Relaxed surfaces of Rb4Y2HfCdO8 (P312)

Miller indices refer to the conventional cell with roughly a = 5.9 Å, c = 25.7 Å. A slab's termination, or an adsorbate's site, needn't be the most stable one. Unless it was free, the lattice is the bulk crystal's, which may come from another functional.

A (0001) slab (6 Cd, 6 Hf, 48 O, 24 Rb and 12 Y atoms), relaxed in r2SCAN+rVV10 with the first 66 atoms held:
96
Lattice="5.8948 0 0 0 10.2101 0 0 0 41.6612" pbc="T T F"
O 4.938 1.879 12.297
O 1.798 3.337 12.297
O 5.053 4.994 12.297
O 1.991 6.984 12.297
O 4.746 8.442 12.297
O 2.106 10.099 12.297
Rb 0.956 1.701 14.367
Rb 3.942 3.426 14.367
Rb 0.996 5.083 14.367
Rb 3.904 6.806 14.367
Rb 0.995 8.531 14.367
Rb 3.944 10.188 14.367
O 1.799 0.065 16.436
O 4.939 1.526 16.436
O 2.104 3.514 16.436
O 4.747 5.17 16.436
O 1.992 6.631 16.436
O 5.051 8.619 16.436
Hf 0 0 17.58
Y 2.947 1.702 17.572
Cd 0 3.403 17.57
Hf 2.947 5.105 17.58
Y 0 6.807 17.572
Cd 2.947 8.508 17.57
O 4.098 0.07 18.715
O 0.959 1.521 18.715
O 3.785 3.514 18.715
O 1.151 5.175 18.715
O 3.906 6.626 18.715
O 0.838 8.619 18.715
Rb 4.924 1.732 20.778
Rb 1.933 3.398 20.778
Rb 4.933 5.08 20.778
Rb 1.977 6.837 20.778
Rb 4.88 8.503 20.778
Rb 1.985 10.185 20.778
O 3.931 0.001 22.871
O 0.982 1.7 22.871
O 3.929 3.404 22.871
O 0.984 5.106 22.871
O 3.93 6.805 22.871
O 0.981 8.509 22.871
Y 0 0 24.039
Y 2.947 1.702 24.039
Y 0 3.403 24.039
Y 2.947 5.105 24.039
Y 0 6.807 24.039
Y 2.947 8.508 24.039
O 1.964 0.001 25.207
O 4.912 1.7 25.207
O 1.966 3.404 25.207
O 4.911 5.106 25.207
O 1.965 6.805 25.207
O 4.913 8.509 25.207
Rb 0.971 1.732 27.3
Rb 3.962 3.398 27.3
Rb 0.962 5.08 27.3
Rb 3.918 6.837 27.3
Rb 1.015 8.503 27.3
Rb 3.909 10.185 27.3
O 1.797 0.07 29.363
O 4.936 1.521 29.363
O 2.109 3.514 29.363
O 4.744 5.175 29.363
O 1.989 6.626 29.363
O 5.057 8.619 29.363
Rb 4.727 4.98 8.238
Rb 1.932 6.941 8.206
Rb 5.269 1.003 8.251
O 4.16 3.258 9.972
O 0.793 5.039 9.97
O 3.862 6.922 10.003
O 0.942 1.865 10.076
O 1.151 8.439 10.053
O 3.823 10.083 10.067
Y 2.937 1.697 11.067
Hf 2.948 8.54 11.137
Hf 0.011 3.377 11.153
Cd 2.915 5.096 11.224
Y 5.874 6.825 11.173
Cd 0.018 10.188 11.253
Cd 2.934 8.485 30.424
Y 2.957 1.729 30.502
Cd 5.856 3.405 30.53
Hf 2.966 5.113 30.529
Y 0.024 6.767 30.514
Hf 5.87 10.209 30.502
O 1.136 5.147 31.584
O 3.899 6.668 31.583
O 4.069 0.007 31.659
O 0.986 1.506 31.665
O 3.719 3.516 31.651
O 0.788 8.639 31.676
Rb 1.704 3.563 33.446
Rb 4.778 8.157 33.424
Rb 2.03 10.128 33.403

A (11-20) slab (12 Cd, 12 Hf, 96 O, 48 Rb and 24 Y atoms), relaxed in r2SCAN+rVV10 with the first 90 atoms held:
192
Lattice="10.2101 0 0 0 25.7612 0 0 0 28.7245" pbc="T T F"
O 1.7 1.168 11.906
O 5.106 1.168 11.905
O 8.509 1.168 11.907
O 1.521 5.324 11.93
Rb 1.701 9.672 11.932
Rb 5.083 9.672 11.892
Rb 8.531 9.672 11.894
O 1.879 14.02 11.932
O 1.526 18.158 11.933
Rb 1.732 22.5 11.918
Rb 5.08 22.5 11.927
Rb 8.503 22.5 11.874
O 4.994 14.02 12.047
O 8.619 18.158 12.045
O 8.619 5.324 12.051
Y 0 0 12.889
Y 3.403 0 12.889
Y 6.807 0 12.889
Hf 0 6.459 12.889
Cd 3.403 6.469 12.889
Y 6.807 6.467 12.889
Cd 0 12.881 12.889
Hf 3.403 12.881 12.889
Y 6.807 12.881 12.889
Hf 0 19.302 12.889
Cd 3.403 19.292 12.889
Y 6.807 19.295 12.889
O 8.619 7.603 13.732
O 4.994 11.741 13.73
O 8.619 20.437 13.727
O 1.526 7.603 13.844
O 1.879 11.741 13.845
Rb 1.701 16.089 13.845
O 1.521 20.437 13.847
Rb 1.732 3.261 13.859
Rb 5.08 3.261 13.851
Rb 8.503 3.261 13.903
Rb 5.083 16.089 13.885
Rb 8.531 16.089 13.884
O 1.7 24.593 13.871
O 5.106 24.593 13.872
O 8.509 24.593 13.87
O 5.17 7.603 14.037
O 8.442 11.741 14.038
O 5.175 20.437 14.039
O 0.07 5.324 14.685
O 3.337 14.02 14.687
O 0.065 18.158 14.688
Rb 3.426 9.672 14.841
Rb 10.188 9.672 14.84
Rb 3.398 22.5 14.821
O 0.001 1.168 14.852
O 3.404 1.168 14.855
O 6.805 1.168 14.854
O 6.626 5.324 14.877
Rb 6.806 9.672 14.88
O 6.984 14.02 14.879
O 6.631 18.158 14.88
Rb 6.837 22.5 14.865
Rb 10.185 22.5 14.874
O 3.514 5.324 14.998
O 10.099 14.02 14.994
O 3.514 18.158 14.993
Y 1.702 0 15.836
Y 5.105 0 15.836
Y 8.508 0 15.836
Y 1.702 6.467 15.836
Hf 5.105 6.459 15.836
Cd 8.508 6.469 15.836
Y 1.702 12.881 15.836
Cd 5.105 12.881 15.836
Hf 8.508 12.881 15.836
Y 1.702 19.295 15.836
Hf 5.105 19.302 15.836
Cd 8.508 19.292 15.836
O 3.514 7.603 16.679
O 10.099 11.741 16.678
O 3.514 20.437 16.674
Rb 6.837 3.261 16.807
Rb 10.185 3.261 16.798
O 6.631 7.603 16.792
O 6.984 11.741 16.793
Rb 3.426 16.089 16.831
Rb 6.806 16.089 16.792
Rb 10.188 16.089 16.832
O 6.626 20.437 16.795
O 0.001 24.593 16.82
O 3.404 24.593 16.817
O 6.805 24.593 16.818
Rb 3.398 3.261 16.851
Rb 1.669 3.238 7.837
Rb 5.06 3.254 7.818
Rb 8.456 3.42 7.859
Rb 5.123 15.914 7.88
Rb 1.703 16.087 7.889
Rb 8.494 16.257 7.879
O 0 1.285 9.013
O 3.392 1.283 9.023
O 6.8 1.294 9.023
O 0.027 5.296 8.997
O 3.365 14.064 9.004
O 0.039 18.116 9.005
O 6.533 5.275 9.075
O 7.078 14.104 9.08
O 6.539 18.081 9.081
O 3.489 5.263 9.188
O 10.123 14.1 9.181
O 3.492 18.082 9.181
Y 8.506 0.171 9.947
Y 1.695 0.157 9.957
Y 5.104 0.163 9.955
Cd 8.461 6.278 9.97
Y 1.656 6.38 10.033
Y 1.739 12.963 10.036
Cd 5.15 13.071 9.971
Cd 8.462 19.102 9.97
Y 1.665 19.214 10.036
Hf 5.065 6.239 10.124
Hf 8.547 13.115 10.113
Hf 5.067 19.065 10.115
O 3.527 7.53 10.786
O 10.081 11.823 10.772
O 3.533 20.357 10.776
Rb 6.861 3.241 10.944
Rb 10.171 3.274 10.937
O 6.593 7.471 10.899
O 7.015 11.887 10.885
O 6.594 20.299 10.889
O 3.402 24.714 10.876
O 6.803 24.718 10.869
O 10.205 24.711 10.869
Rb 3.358 3.225 10.982
Rb 3.406 16.039 10.976
Rb 6.806 16.088 10.953
Rb 10.209 16.137 10.978
O 0.078 7.558 11.13
O 3.323 11.791 11.124
O 0.087 20.395 11.126
O 5.151 5.213 11.82
O 8.47 14.124 11.822
O 5.145 18.054 11.821
O 0.04 7.707 16.903
O 3.365 11.637 16.902
O 0.046 20.548 16.904
O 5.192 5.366 17.598
O 8.428 13.97 17.6
O 5.183 18.203 17.595
Rb 5.104 9.624 17.747
Rb 8.511 9.722 17.748
Rb 8.463 22.536 17.743
O 8.507 1.047 17.849
O 1.488 5.462 17.836
Rb 1.701 9.673 17.771
O 1.91 13.874 17.84
O 1.488 18.29 17.825
Rb 1.756 22.52 17.78
Rb 5.066 22.487 17.788
O 1.698 1.044 17.855
O 5.1 1.05 17.855
O 8.638 5.404 17.948
O 8.632 18.232 17.939
O 4.976 13.938 17.953
Hf 10.172 6.696 18.61
Hf 3.442 12.646 18.611
Hf 10.17 19.523 18.6
Y 6.77 6.547 18.688
Y 6.844 12.798 18.689
Y 6.761 19.381 18.692
Cd 3.357 6.659 18.754
Cd 0.045 12.691 18.754
Cd 3.356 19.484 18.754
Y 3.401 25.59 18.777
Y 6.8 25.604 18.767
Y 10.209 25.598 18.77
O 8.597 7.679 19.543
O 5.018 11.661 19.544
O 8.594 20.498 19.536
O 1.434 7.68 19.643
O 1.973 11.658 19.645
O 1.428 20.486 19.65
O 5.144 7.645 19.719
O 8.47 11.697 19.72
O 5.132 20.465 19.727
O 1.695 24.467 19.701
O 5.105 24.476 19.712
O 8.497 24.478 19.701
Rb 3.389 9.504 20.846
Rb 6.808 9.674 20.836
Rb 0.018 9.847 20.844
Rb 3.351 22.341 20.866
Rb 6.774 22.523 20.888
Rb 10.165 22.508 20.906

A (0001) slab (6 Cd, 6 Hf, 48 O, 24 Rb and 12 Y atoms), relaxed in r2SCAN+rVV10 with the first 66 atoms held:
96
Lattice="5.8948 0 0 0 10.2101 0 0 0 41.6612" pbc="T T F"
O 4.096 0.065 12.292
O 0.956 1.526 12.292
O 3.791 3.514 12.292
O 1.148 5.17 12.292
O 3.903 6.631 12.292
O 0.843 8.619 12.292
Rb 4.939 1.701 14.361
Rb 1.952 3.426 14.361
Rb 4.899 5.083 14.361
Rb 1.991 6.806 14.361
Rb 4.9 8.531 14.361
Rb 1.951 10.188 14.361
O 0.957 1.879 16.431
O 4.096 3.337 16.431
O 0.842 4.994 16.431
O 3.904 6.984 16.431
O 1.149 8.442 16.431
O 3.789 10.099 16.431
Cd 0 0 17.57
Y 2.947 1.702 17.57
Hf 0 3.403 17.57
Cd 2.947 5.105 17.57
Y 0 6.807 17.57
Hf 2.947 8.508 17.57
O 4.938 1.879 18.709
O 1.798 3.337 18.709
O 5.053 4.994 18.709
O 1.991 6.984 18.709
O 4.746 8.442 18.709
O 2.106 10.099 18.709
Rb 0.956 1.701 20.778
Rb 3.942 3.426 20.778
Rb 0.996 5.083 20.778
Rb 3.904 6.806 20.778
Rb 0.995 8.531 20.778
Rb 3.944 10.188 20.778
O 1.799 0.065 22.847
O 4.939 1.526 22.847
O 2.104 3.514 22.847
O 4.747 5.17 22.847
O 1.992 6.631 22.847
O 5.051 8.619 22.847
Hf 0 0 23.991
Y 2.947 1.702 23.984
Cd 0 3.403 23.981
Hf 2.947 5.105 23.991
Y 0 6.807 23.984
Cd 2.947 8.508 23.981
O 4.098 0.07 25.126
O 0.959 1.521 25.126
O 3.785 3.514 25.126
O 1.151 5.175 25.126
O 3.906 6.626 25.126
O 0.838 8.619 25.126
Rb 4.924 1.732 27.189
Rb 1.933 3.398 27.189
Rb 4.933 5.08 27.189
Rb 1.977 6.837 27.189
Rb 4.88 8.503 27.189
Rb 1.985 10.185 27.189
O 3.931 0.001 29.282
O 0.982 1.7 29.282
O 3.929 3.404 29.282
O 0.984 5.106 29.282
O 3.93 6.805 29.282
O 0.981 8.509 29.282
Rb 4.061 3.047 8.231
Rb 1.258 8.661 8.213
Rb 0.912 5.018 8.254
O 2.161 3.534 9.979
O 4.771 5.115 9.995
O 1.959 6.608 9.991
O 5.126 8.62 10.004
O 1.812 0.044 10.072
O 4.942 1.562 10.072
Hf 5.876 0.008 11.12
Y 2.923 1.663 11.145
Hf 2.973 5.104 11.148
Cd 2.984 8.511 11.136
Cd 0.012 3.381 11.237
Y 5.884 6.834 11.156
Y 2.955 1.718 30.421
Y 2.932 5.091 30.445
Y 2.938 8.492 30.43
Y 0.019 10.2 30.448
Y 5.878 3.433 30.459
Y 0.019 6.803 30.514
O 4.935 1.654 31.649
O 1.948 3.378 31.559
O 4.896 5.117 31.576
O 2.013 6.811 31.579
O 1.981 0.067 31.654
O 4.858 8.503 31.65
Rb 3.916 10.149 33.431
Rb 0.962 2.053 33.455
Rb 3.832 6.497 33.464

A (11-20) slab (18 Cd, 18 Hf, 144 O, 72 Rb and 36 Y atoms), relaxed in r2SCAN+rVV10 with the first 96 atoms held:
288
Lattice="10.2101 0 0 0 25.7612 0 0 0 34.6193" pbc="T T F"
O 0.07 5.324 14.685
O 3.337 14.02 14.687
O 0.065 18.158 14.688
Rb 3.426 9.672 14.841
Rb 10.188 9.672 14.84
Rb 3.398 22.5 14.821
O 0.001 1.168 14.852
O 3.404 1.168 14.855
O 6.805 1.168 14.854
O 6.626 5.324 14.877
Rb 6.806 9.672 14.88
O 6.984 14.02 14.879
O 6.631 18.158 14.88
Rb 6.837 22.5 14.865
Rb 10.185 22.5 14.874
O 3.514 5.324 14.998
O 10.099 14.02 14.994
O 3.514 18.158 14.993
Y 1.702 0 15.836
Y 5.105 0 15.836
Y 8.508 0 15.836
Y 1.702 6.467 15.836
Hf 5.105 6.459 15.836
Cd 8.508 6.469 15.836
Y 1.702 12.881 15.836
Cd 5.105 12.881 15.836
Hf 8.508 12.881 15.836
Y 1.702 19.295 15.836
Hf 5.105 19.302 15.836
Cd 8.508 19.292 15.836
O 3.514 7.603 16.679
O 10.099 11.741 16.678
O 3.514 20.437 16.674
Rb 6.837 3.261 16.807
Rb 10.185 3.261 16.798
O 6.631 7.603 16.792
O 6.984 11.741 16.793
Rb 3.426 16.089 16.831
Rb 6.806 16.089 16.792
Rb 10.188 16.089 16.832
O 6.626 20.437 16.795
O 0.001 24.593 16.82
O 3.404 24.593 16.817
O 6.805 24.593 16.818
Rb 3.398 3.261 16.851
O 0.065 7.603 16.984
O 3.337 11.741 16.985
O 0.07 20.437 16.987
O 5.175 5.324 17.633
O 8.442 14.02 17.634
O 5.17 18.158 17.635
O 1.7 1.168 17.801
O 5.106 1.168 17.8
O 8.509 1.168 17.802
O 1.521 5.324 17.825
Rb 1.701 9.672 17.827
Rb 5.083 9.672 17.787
Rb 8.531 9.672 17.788
O 1.879 14.02 17.827
O 1.526 18.158 17.828
Rb 1.732 22.5 17.813
Rb 5.08 22.5 17.821
Rb 8.503 22.5 17.769
O 8.619 5.324 17.945
O 4.994 14.02 17.942
O 8.619 18.158 17.94
Y 0 0 18.783
Y 3.403 0 18.783
Y 6.807 0 18.783
Hf 0 6.459 18.783
Cd 3.403 6.469 18.783
Y 6.807 6.467 18.783
Cd 0 12.881 18.783
Hf 3.403 12.881 18.783
Y 6.807 12.881 18.783
Hf 0 19.302 18.783
Cd 3.403 19.292 18.783
Y 6.807 19.295 18.783
O 8.619 7.603 19.627
O 4.994 11.741 19.625
O 8.619 20.437 19.621
Rb 5.08 3.261 19.745
O 1.526 7.603 19.739
O 1.879 11.741 19.74
Rb 1.701 16.089 19.74
O 1.521 20.437 19.742
Rb 1.732 3.261 19.754
Rb 8.503 3.261 19.798
Rb 5.083 16.089 19.78
Rb 8.531 16.089 19.778
O 1.7 24.593 19.766
O 5.106 24.593 19.767
O 8.509 24.593 19.765
O 5.17 7.603 19.932
O 8.442 11.741 19.932
O 5.175 20.437 19.934
Rb 1.676 3.305 7.806
Rb 5.063 3.337 7.787
Rb 8.459 3.464 7.837
Rb 5.12 15.978 7.905
Rb 1.703 16.105 7.907
Rb 8.499 16.242 7.905
O 3.389 1.38 8.991
O 6.804 1.392 8.99
O 10.208 1.378 8.979
O 0.037 5.277 9.026
O 6.548 5.271 9.097
O 3.353 14.15 9.058
O 7.062 14.174 9.125
O 0.054 18.071 9.059
O 6.557 18.053 9.127
O 3.51 5.246 9.21
O 10.101 14.183 9.225
O 3.517 18.034 9.23
Y 1.694 0.256 9.916
Y 5.103 0.278 9.912
Y 8.506 0.269 9.904
Cd 8.468 6.217 10.011
Cd 5.143 13.191 10.015
Cd 8.475 19.029 10.021
Y 1.681 6.336 10.069
Y 1.711 13.055 10.077
Y 1.695 19.156 10.081
Hf 5.077 6.229 10.158
Hf 8.534 13.174 10.153
Hf 5.082 19.043 10.156
O 3.535 7.549 10.742
O 10.07 11.842 10.714
O 3.546 20.373 10.716
O 3.403 24.775 10.782
O 6.802 24.772 10.764
O 10.206 24.755 10.77
O 6.626 7.47 10.882
O 6.984 11.925 10.857
O 6.631 20.295 10.874
Rb 3.367 3.257 11.034
Rb 6.863 3.275 10.993
Rb 10.178 3.297 10.986
O 0.078 7.524 11.112
O 3.317 11.857 11.098
Rb 0 16.148 11.083
Rb 3.407 16.061 11.084
Rb 6.808 16.105 11.054
O 0.088 20.365 11.107
Rb 8.505 9.607 11.333
Rb 5.109 9.781 11.316
Rb 8.502 22.485 11.308
Rb 5.101 22.569 11.437
Rb 1.737 22.564 11.55
Rb 1.701 9.684 11.687
O 1.69 1.189 11.89
O 5.108 1.203 11.888
O 8.509 1.187 11.887
O 5.157 5.253 11.864
O 8.463 14.111 11.883
O 5.152 18.098 11.882
O 1.562 5.333 11.991
O 1.827 14.027 12.012
O 1.579 18.18 12.011
O 8.609 5.316 12.157
O 5.004 14.047 12.165
O 8.614 18.156 12.163
Y 6.837 6.527 12.945
Hf 10.191 6.502 12.919
Hf 3.421 12.845 12.92
Y 6.778 12.83 12.941
Y 6.842 19.361 12.945
Hf 10.196 19.362 12.923
Y 3.403 25.735 12.857
Y 6.808 25.723 12.851
Y 10.204 25.724 12.853
Cd 3.382 6.561 12.952
Cd 0.018 12.802 12.953
Cd 3.385 19.389 12.958
O 8.623 7.654 13.728
O 4.99 11.694 13.714
O 8.625 20.498 13.724
O 1.702 24.601 13.828
O 5.103 24.6 13.826
O 8.505 24.604 13.834
Rb 5.083 3.25 13.88
Rb 1.727 3.259 13.882
Rb 8.503 3.253 13.933
O 1.523 7.625 13.866
O 1.882 11.724 13.862
Rb 1.701 16.093 13.899
O 1.521 20.47 13.87
O 5.162 7.6 14.05
O 8.449 11.748 14.043
Rb 5.087 16.081 13.954
Rb 8.528 16.105 13.952
O 5.167 20.444 14.047
O 0.062 5.317 20.573
O 3.344 14.014 20.576
O 0.057 18.161 20.569
O 6.626 5.291 20.749
Rb 3.423 9.656 20.667
Rb 6.806 9.668 20.72
Rb 10.192 9.68 20.665
Rb 3.398 22.508 20.686
Rb 6.832 22.502 20.738
Rb 10.188 22.511 20.739
O 3.4 1.157 20.785
O 6.807 1.16 20.792
O 10.208 1.161 20.793
O 6.987 14.038 20.758
O 6.628 18.136 20.753
O 3.52 5.264 20.895
O 10.095 14.067 20.905
O 3.518 18.107 20.891
Y 1.737 6.4 21.674
Hf 5.091 6.4 21.696
Cd 8.49 6.372 21.661
Y 1.673 12.931 21.678
Hf 8.526 12.916 21.699
Cd 5.123 12.959 21.666
Y 1.732 19.235 21.675
Cd 8.487 19.2 21.667
Hf 5.086 19.259 21.7
Y 1.703 0.038 21.769
Y 5.099 0.037 21.767
Y 8.508 0.026 21.763
O 3.509 7.605 22.456
O 10.109 11.714 22.454
O 3.504 20.445 22.462
O 6.684 7.581 22.608
O 6.932 11.734 22.608
O 6.667 20.428 22.628
O 0.047 7.664 22.738
O 3.358 11.651 22.736
O 0.003 24.558 22.732
O 3.404 24.574 22.732
O 6.795 24.572 22.73
O 0.052 20.509 22.755
Rb 6.806 16.077 22.933
Rb 6.842 3.197 23.069
Rb 10.206 3.192 23.183
Rb 3.397 3.277 23.312
Rb 0.004 15.98 23.304
Rb 3.4 16.154 23.286
O 5.193 5.397 23.513
Rb 5.105 9.613 23.536
Rb 8.512 9.7 23.535
O 8.422 13.904 23.521
O 5.183 18.237 23.508
Rb 1.703 9.656 23.566
Rb 1.758 22.486 23.626
Rb 5.073 22.464 23.633
Rb 8.472 22.504 23.586
O 1.526 5.466 23.746
O 1.521 18.291 23.737
O 5.101 1.006 23.849
O 8.508 0.986 23.837
O 1.879 13.836 23.762
O 1.697 0.989 23.855
O 8.651 5.388 23.903
O 4.965 13.919 23.905
O 8.64 18.213 23.878
Y 6.8 6.605 24.539
Hf 10.187 6.718 24.463
Hf 3.429 12.587 24.466
Y 6.816 12.706 24.542
Hf 10.182 19.532 24.461
Cd 3.37 6.732 24.599
Cd 0.038 12.57 24.605
Y 6.786 19.426 24.55
Cd 3.363 19.544 24.608
Y 3.401 25.492 24.716
Y 6.799 25.506 24.704
Y 10.208 25.483 24.707
O 8.622 7.728 25.39
O 4.996 11.578 25.394
O 8.615 20.515 25.41
O 1.452 7.708 25.493
O 1.957 11.587 25.495
O 1.443 20.49 25.522
O 5.159 7.69 25.56
O 8.458 11.611 25.561
O 5.142 20.484 25.594
O 1.699 24.369 25.63
O 5.103 24.384 25.64
O 8.494 24.381 25.628
Rb 3.394 9.519 26.714
Rb 6.808 9.657 26.712
Rb 0.015 9.783 26.714
Rb 3.354 22.297 26.782
Rb 10.168 22.425 26.833
Rb 6.781 22.456 26.813
